Relaxed structures from a DFT study of interstitial O near the interface of HfO2/SiO2 on Si(001)

They can include metastable forms and reference structures, such as a clean host or a free molecule. Learned potentials proposed many of the starting structures, and made any amorphous part.

A periodic cell (H4Hf33O131Si122, charge +1, net moment 1 μB), relaxed in HSE06:
290
Lattice="10.8885 0 0 0 10.8885 0 1.0762 -0.3654 37.9438" pbc="T T T"
O 2.833 2.755 0.185
O 8.299 8.143 0.231
Si 9.45 9.285 0.239
Si 4.018 3.869 0.271
Si 1.578 1.748 0.411
Si 1.993 7.068 0.35
Si 4.085 9.418 0.396
Si 7.188 6.991 0.477
Si 7.498 1.82 0.553
Si 9.163 3.6 0.595
Si 0.228 8.166 1.534
Si 2.813 0.075 1.612
Si 5.66 2.801 1.65
Si 8.471 0.042 1.701
Si 3.014 5.486 1.71
Si 5.613 8.221 1.722
Si 0.078 2.787 1.845
Si 8.293 5.405 1.791
Si 4.25 1.406 2.957
Si 1.539 4.186 3.041
Si 9.765 6.821 2.973
Si 1.506 9.557 2.978
Si 7.012 9.602 3.012
Si 6.903 4.132 3.142
Si 4.321 6.835 3.104
Si 9.759 1.32 3.176
Si 8.378 8.198 4.341
Si 5.608 0.055 4.361
Si 8.325 2.735 4.425
Si 2.903 2.768 4.357
Si 0.19 5.515 4.421
Si 2.888 8.219 4.37
Si 0.231 -0.027 4.478
Si 5.619 5.497 4.517
Si 9.706 4.125 5.746
Si 4.257 9.579 5.732
Si 1.575 1.406 5.757
Si 6.95 1.393 5.752
Si 4.22 4.114 5.773
Si 1.541 6.874 5.753
Si 7.029 6.879 5.768
Si 9.702 9.526 5.765
Si 8.326 0.026 7.086
Si 2.918 0.053 7.13
Si 5.604 2.763 7.11
Si 11.073 2.761 7.107
Si 2.879 5.502 7.114
Si 8.365 5.497 7.126
Si 5.628 8.226 7.112
Si 11.06 8.187 7.135
Si 9.676 1.397 8.432
Si 6.961 4.142 8.439
Si 4.273 1.417 8.487
Si 1.527 4.15 8.465
Si 4.258 6.849 8.459
Si 9.714 6.84 8.509
Si 1.532 9.564 8.455
Si 6.99 9.58 8.473
Si 11.01 0.009 9.786
Si 5.648 0.064 9.831
Si 2.917 2.82 9.813
Si 8.316 2.781 9.783
Si 5.614 5.486 9.828
Si 2.901 8.216 9.822
Si 8.33 8.206 9.848
Si 11.068 5.477 9.867
Si 1.509 1.408 11.022
Si 4.303 9.566 11.149
Si 6.97 1.465 11.184
Si 9.651 4.115 11.165
Si 4.271 4.162 11.237
Si 6.962 6.839 11.191
Si 1.541 6.867 11.199
Si 9.657 9.578 11.224
Si 2.897 0.106 12.352
Si 11.024 2.675 12.41
Si 8.277 0.095 12.556
Si 5.627 2.786 12.614
Si 8.307 5.477 12.559
Si 2.931 5.565 12.592
Si 5.63 8.206 12.573
Si 11.048 8.209 12.564
Si 1.5 4.067 13.673
Si 1.625 9.623 13.716
Si 4.181 1.382 13.841
Si 9.751 1.332 13.892
Si 9.723 6.797 13.915
Si 6.835 9.73 13.943
Si 6.985 4.133 14.005
Si 4.247 6.95 14.033
Si 2.56 2.543 15.041
Si 10.92 5.173 15.048
O 7.9 9.187 15.076
Si 0.518 0.179 15.166
Si 8.701 2.966 15.173
Si 3.254 8.81 15.183
Si 4.983 10.513 15.152
Si 5.856 5.786 15.31
O 1.498 1.419 15.566
O 9.805 4.096 15.63
Si 8.373 7.731 15.595
O 7.053 6.807 15.716
H 0.81 5.794 16.14
O 3.065 3.301 16.377
H 5.369 0.043 16.527
O 8.189 2.177 16.499
O 11.212 10.231 16.564
O 5.161 5.396 16.721
O 2.501 8.667 16.652
O 8.994 7.908 17.069
Si 1.311 9.357 17.541
Si 2.653 3.331 17.945
O 6.547 3.552 17.891
Si 7.909 2.686 18.015
O 1.134 3.906 18.095
Si 5.371 4.631 18.125
O 10.184 5.839 18.075
Si 9.911 7.409 18.3
O 11.306 8.219 18.253
O 2.753 1.847 18.542
O 9.291 3.412 18.487
O 3.889 4.162 18.604
Si 10.584 4.399 18.703
O 1.998 10.253 18.688
O 7.486 1.476 18.968
O 5.977 5.553 19.305
Si 2.124 0.746 19.529
O 9.116 7.664 19.703
O 0.631 1.282 19.903
O 6.738 10.037 19.985
Si 7.592 0.516 20.257
O 10.783 4.617 20.272
O 9.195 0.252 20.424
Si 6.413 5.169 20.823
O 2.992 0.57 20.866
Si 10.45 1.018 21.063
O 7.857 4.518 21.091
Si 9.245 7.95 21.292
Hf 6.039 8.774 21.313
O 5.304 4.146 21.447
O 6.41 6.637 21.524
O 7.136 1.17 21.65
O 3.275 5.746 21.684
O 10.377 8.944 21.667
O 10.06 2.38 21.924
Hf 9.733 4.426 21.869
O 4.191 8.209 21.888
O 9.369 6.542 22.137
O 7.885 8.519 22.073
O 2.879 3.133 22.178
Si 3.912 4.355 22.208
O 1.592 7.702 22.157
O 11.116 0.269 22.336
Si 3.049 7.178 22.382
O 5.461 10.234 22.588
Hf 3.166 1.03 22.786
O 11.3 4.784 23.174
Hf 0.745 9.229 23.155
O 2.643 9.949 23.29
Hf 7.597 6.612 23.359
Hf 6.614 0.829 23.537
O 4.923 1.916 23.578
O 1.62 1.812 23.744
O 6.491 4.986 23.846
O 3.866 4.581 23.863
Hf 10.47 1.529 23.961
O 8.436 1.967 24.024
O 8.876 4.838 23.976
O 3.376 7.197 24.055
O 5.905 7.588 24.067
Hf 4.477 9.179 24.14
Hf 1.87 3.82 24.198
Hf 10.447 6.023 24.742
O 11.492 7.815 24.674
O 10.671 10.597 24.742
O 8.75 7.426 24.805
O 6.244 10.141 24.908
Hf 7.521 3.587 25.038
Hf 5.061 5.899 25.008
O 3.735 0.324 25.082
O 11.028 3.046 25.274
O 6.596 1.661 25.541
O 1.396 5.472 25.474
Hf 4.557 2.176 25.715
O 2.737 2.997 25.914
O 5.605 3.993 25.955
Hf 2.179 7.305 26.024
O 3.728 8.764 26.035
O 6.717 6.256 26.344
O 3.774 6.013 26.525
O 8.63 9.755 26.531
O 9.809 5.984 26.62
Hf 6.852 -0.255 26.767
Hf 8.32 7.569 26.798
Hf 10.548 10.417 26.799
O 1.475 0.762 26.871
O 8.003 3.741 26.933
O 1.301 9.11 26.883
Hf 3.04 10.462 26.918
O 9.945 1.443 27.056
Hf 0.954 2.699 27.173
O 4.706 0.897 27.363
O 6.524 8.815 27.575
Hf 6.527 4.909 27.913
O 9.995 7.922 28.031
O 1.959 6.889 28.079
O 7.275 1.126 28.2
O 10.403 3.899 28.218
O 2.254 3.774 28.337
Hf 8.889 2.484 28.392
O 4.92 3.678 28.492
Hf 3.398 5.455 28.505
O 8.045 6.161 28.56
Hf 9.977 5.845 28.752
O 5.233 6.391 28.862
O 2.791 9.703 28.88
O 10.638 10.316 28.879
Hf 0.852 8.5 28.98
Hf 5.605 1.87 29.209
O 0.933 1.854 29.374
O 7.309 3.45 29.423
Hf 5.78 8.33 29.398
O 5.411 10.477 29.662
O 3.741 1.5 29.917
O 11.08 6.929 30.124
Hf 2.364 2.96 30.214
O 9.278 1.859 30.286
O 2.901 5.101 30.391
O 7.391 8.215 30.384
Hf 3.614 10.359 30.53
Hf 10.902 0.474 30.59
O 9.551 4.636 30.769
O 4.425 8.477 30.911
O 0.926 9.351 30.889
O 5.866 2.478 31.258
Hf 7.937 3.229 31.404
O 1.953 0.841 31.619
O 1.074 3.679 31.679
Si 7.725 8.402 31.948
Si 10.595 4.488 31.978
O 3.519 3.381 32.073
O 7.082 4.91 32.098
Hf 11.171 7.853 32.13
O 9.183 7.839 32.209
O 9.892 0.083 32.291
O 2.41 7.208 32.269
O 7.476 9.944 32.341
Si 4.837 2.588 32.516
Hf 2.527 5.182 32.459
O 11.253 5.805 32.626
O 7.832 1.703 32.655
O 3.226 9.836 32.715
O 6.52 7.581 32.763
Si 8.425 0.24 32.935
O 4.255 1.118 32.911
Si 2.75 0.466 33.004
O 4.741 5.947 32.959
Hf 4.071 7.951 32.957
O 9.787 3.588 33.097
Si 6.388 5.933 33.096
O 5.433 3.305 33.856
O 11.2 8.705 33.931
O 1.925 0.776 34.323
O 2.44 5.208 34.429
O 7.193 5.836 34.516
O 8.273 0.063 34.563
Si 9.991 3.435 34.746
O 3.43 7.626 34.827
O 11.511 2.881 35.108
O 8.803 2.505 35.284
O 9.633 4.902 35.313
O 9.27 7.455 35.263
Si 1.955 1.947 35.446
O 3.487 2.521 35.36
Si 5.109 2.784 35.372
Si 2.452 6.467 35.43
Si 10.763 8.133 35.355
O 6.203 1.572 35.532
Si 8.488 6.056 35.472
Si 7.814 1.244 35.556
O 11.841 6.999 35.756
O 5.426 3.792 36.624
O 10.792 9.224 36.6
O 1.858 1.26 36.916
O 2.875 5.901 36.905
O 7.857 6.008 36.975
O 8.136 0.793 37.07
H 5.799 9.626 37.128
H 10.736 3.667 37.221
O 4.069 7.923 37.897

A periodic cell (H4Hf33O130Si122), relaxed in r2SCAN:
289
Lattice="10.8885 0 0 0 10.8885 0 1.0762 -0.3654 37.9438" pbc="T T T"
O 2.87 2.752 0.13
O 8.334 8.134 0.181
Si 9.48 9.288 0.243
Si 4.052 3.875 0.269
Si 1.608 1.754 0.407
Si 2.023 7.07 0.36
Si 4.121 9.411 0.407
Si 7.218 6.992 0.482
Si 7.53 1.821 0.553
Si 9.201 3.604 0.591
Si 0.263 8.172 1.529
Si 2.846 0.076 1.606
Si 5.695 2.807 1.641
Si 8.508 0.045 1.699
Si 3.053 5.488 1.706
Si 5.654 8.22 1.731
Si 0.122 2.792 1.843
Si 8.329 5.41 1.788
Si 4.292 1.406 2.968
Si 9.806 6.822 2.991
Si 1.549 9.557 2.991
Si 7.056 9.602 3.035
Si 1.583 4.186 3.061
Si 4.364 6.831 3.12
Si 9.804 1.322 3.184
Si 6.948 4.13 3.151
Si 5.653 0.058 4.378
Si 8.373 2.735 4.435
Si 2.952 2.77 4.371
Si 0.24 5.52 4.435
Si 2.936 8.218 4.381
Si 8.427 8.2 4.363
Si 0.279 -0.021 4.487
Si 5.67 5.498 4.53
Si 1.629 1.404 5.786
Si 7.004 1.395 5.78
Si 4.275 4.114 5.8
Si 9.758 4.122 5.773
Si 1.594 6.876 5.782
Si 7.082 6.873 5.803
Si 9.759 9.531 5.795
Si 4.308 9.575 5.761
Si 8.385 0.032 7.116
Si 0.24 2.762 7.136
Si 5.664 2.768 7.139
Si 2.939 5.507 7.141
Si 5.684 8.227 7.143
Si 2.974 0.052 7.161
Si 8.424 5.491 7.162
Si 0.233 8.193 7.165
Si 4.338 1.417 8.523
Si 9.738 1.397 8.483
Si 7.025 4.133 8.496
Si 1.587 4.152 8.5
Si 4.32 6.846 8.508
Si 9.778 6.843 8.547
Si 1.596 9.56 8.507
Si 7.054 9.582 8.511
Si 11.073 0.004 9.837
Si 2.986 2.826 9.844
Si 8.378 2.77 9.85
Si 5.718 0.067 9.87
Si 5.686 5.493 9.88
Si 11.136 5.486 9.906
Si 2.974 8.215 9.88
Si 8.395 8.209 9.889
Si 1.582 1.414 11.061
Si 9.71 4.139 11.217
Si 4.39 9.573 11.212
Si 7.04 1.432 11.269
Si 4.344 4.159 11.286
Si 1.613 6.861 11.266
Si 7.033 6.855 11.26
Si 9.723 9.563 11.29
Si 2.98 0.117 12.39
Si 11.095 2.696 12.426
Si 8.38 5.509 12.637
Si 11.112 8.195 12.636
Si 8.339 0.042 12.663
Si 5.701 2.787 12.671
Si 3.025 5.569 12.656
Si 5.733 8.236 12.667
Si 1.576 4.064 13.71
Si 1.696 9.636 13.747
Si 4.268 1.371 13.905
Si 9.812 1.361 13.904
Si 9.788 6.813 14.05
Si 7.047 4.156 14.069
Si 4.346 6.973 14.111
Si 6.957 9.679 14.155
Si 0.558 0.205 15.147
Si 2.623 2.529 15.068
Si 11.004 5.15 15.108
Si 8.761 2.971 15.198
Si 3.291 8.816 15.242
Si 5.047 10.507 15.257
Si 5.939 5.799 15.406
O 7.945 9.111 15.373
O 1.563 1.408 15.617
O 9.895 4.059 15.709
Si 8.503 7.66 15.901
O 7.183 6.692 16.007
H 0.912 5.756 16.198
O 3.083 3.305 16.419
O 8.196 2.166 16.506
O 11.159 10.26 16.537
H 5.363 0.074 16.641
O 5.091 5.391 16.741
O 2.464 8.672 16.686
Si 1.219 9.345 17.508
O 6.5 3.545 17.872
Si 7.861 2.676 18.005
Si 2.606 3.313 17.964
O 10.037 5.816 17.987
O 1.082 3.899 18.093
Si 5.312 4.61 18.131
Si 9.701 7.407 18.085
O 11.122 8.204 18.093
O 2.682 1.813 18.544
O 9.237 3.385 18.532
O 3.843 4.131 18.659
Si 10.515 4.412 18.658
O 1.857 10.205 18.723
O 7.4 1.465 18.945
O 5.933 5.542 19.3
Si 2.034 0.717 19.525
O 8.961 7.69 19.558
O 11.444 1.293 19.9
O 6.647 10.041 19.967
Si 7.511 0.518 20.236
O 10.74 4.688 20.224
O 9.112 0.248 20.401
Si 6.377 5.158 20.811
O 2.904 0.539 20.871
Si 10.363 1.02 21.045
O 7.821 4.5 21.074
Si 9.186 7.957 21.156
Hf 5.987 8.776 21.307
O 5.28 4.123 21.444
O 6.368 6.635 21.506
O 10.371 8.909 21.51
O 7.067 1.18 21.634
O 3.252 5.73 21.656
Hf 9.709 4.444 21.821
O 10.007 2.395 21.902
O 4.131 8.21 21.867
O 9.306 6.556 22.033
O 7.859 8.548 22.011
O 1.538 7.66 22.137
O 2.84 3.117 22.164
Si 3.881 4.338 22.192
O 10.994 0.244 22.325
Si 3.005 7.158 22.358
O 5.377 10.258 22.565
Hf 3.13 1.007 22.781
O 11.283 4.799 23.138
Hf 0.666 9.2 23.087
Hf 7.582 6.625 23.312
O 2.555 9.927 23.276
Hf 6.565 0.833 23.524
O 4.89 1.94 23.569
O 1.566 1.787 23.714
O 3.829 4.577 23.848
O 6.464 5 23.81
O 8.852 4.854 23.938
Hf 10.415 1.514 23.951
O 8.39 1.967 23.997
O 3.339 7.186 24.034
O 5.873 7.606 24.018
Hf 4.422 9.175 24.111
Hf 1.829 3.804 24.162
O 11.451 7.807 24.64
Hf 10.422 6.013 24.728
O 10.617 10.577 24.724
O 8.723 7.44 24.771
O 6.202 10.135 24.882
O 3.696 0.322 25.033
Hf 7.491 3.594 25.002
Hf 5.032 5.913 24.971
O 10.986 3.054 25.248
O 6.567 1.659 25.535
O 1.37 5.461 25.46
Hf 4.53 2.188 25.702
O 2.701 2.989 25.888
O 5.576 3.999 25.919
Hf 2.145 7.302 25.995
O 3.703 8.758 26.013
O 6.687 6.265 26.313
O 3.752 6.013 26.496
O 8.585 9.759 26.511
O 9.777 5.984 26.6
Hf 6.802 -0.254 26.747
O 1.439 0.761 26.839
Hf 8.287 7.577 26.769
Hf 10.507 10.404 26.778
O 7.984 3.748 26.894
O 1.268 9.106 26.852
Hf 3.005 10.461 26.884
O 9.91 1.438 27.024
Hf 0.927 2.702 27.149
O 4.674 0.878 27.334
O 6.479 8.808 27.547
Hf 6.499 4.909 27.883
O 9.964 7.939 28.003
O 1.931 6.891 28.056
O 7.25 1.125 28.18
O 10.377 3.904 28.192
O 2.231 3.782 28.309
Hf 8.863 2.485 28.365
O 4.895 3.663 28.448
Hf 3.369 5.463 28.482
O 8.013 6.166 28.538
Hf 9.946 5.848 28.74
O 5.214 6.383 28.839
O 2.763 9.71 28.847
O 10.61 10.324 28.865
Hf 0.827 8.505 28.962
Hf 5.585 1.871 29.196
O 0.917 1.86 29.339
O 7.291 3.466 29.393
Hf 5.755 8.324 29.38
O 5.393 10.482 29.649
O 3.716 1.502 29.888
O 11.057 6.935 30.101
Hf 2.347 2.967 30.193
O 9.268 1.874 30.26
O 2.892 5.11 30.37
O 7.372 8.211 30.36
Hf 3.585 10.356 30.507
Hf 10.89 0.485 30.573
O 9.533 4.661 30.731
O 4.392 8.469 30.878
O 0.927 9.359 30.871
O 5.845 2.497 31.228
Hf 7.921 3.243 31.383
O 1.935 0.858 31.599
O 1.05 3.686 31.649
Si 7.707 8.407 31.929
Si 10.572 4.504 31.951
O 3.5 3.382 32.06
O 7.068 4.926 32.07
Hf 11.162 7.868 32.127
O 2.392 7.211 32.249
O 9.169 7.846 32.188
O 9.876 0.089 32.268
O 7.458 9.953 32.311
Si 4.827 2.597 32.505
Hf 2.511 5.184 32.454
O 7.807 1.709 32.62
O 11.232 5.816 32.611
O 6.498 7.59 32.746
O 3.202 9.838 32.689
Si 8.405 0.248 32.917
O 4.252 1.117 32.88
O 4.721 5.944 32.939
Hf 4.052 7.954 32.947
Si 2.739 0.476 32.986
O 9.756 3.597 33.059
Si 6.372 5.938 33.087
O 5.439 3.314 33.837
O 11.194 8.721 33.916
O 1.922 0.782 34.311
O 2.432 5.208 34.417
O 8.261 0.074 34.542
O 7.184 5.84 34.501
Si 9.979 3.446 34.72
O 3.41 7.627 34.805
O 11.504 2.888 35.062
O 8.782 2.522 35.248
O 9.255 7.476 35.232
O 3.485 2.546 35.321
O 9.636 4.922 35.273
Si 1.954 1.962 35.435
Si 5.112 2.803 35.367
Si 2.439 6.464 35.434
Si 10.753 8.147 35.351
O 6.196 1.575 35.519
Si 8.483 6.068 35.465
Si 7.81 1.251 35.554
O 11.819 6.99 35.725
O 5.443 3.817 36.604
O 10.81 9.237 36.587
O 1.866 1.281 36.905
O 2.875 5.908 36.9
O 7.869 6.009 36.969
O 8.162 0.798 37.055
H 5.847 9.619 37.141
H 10.763 3.667 37.207
O 4.116 7.91 37.869
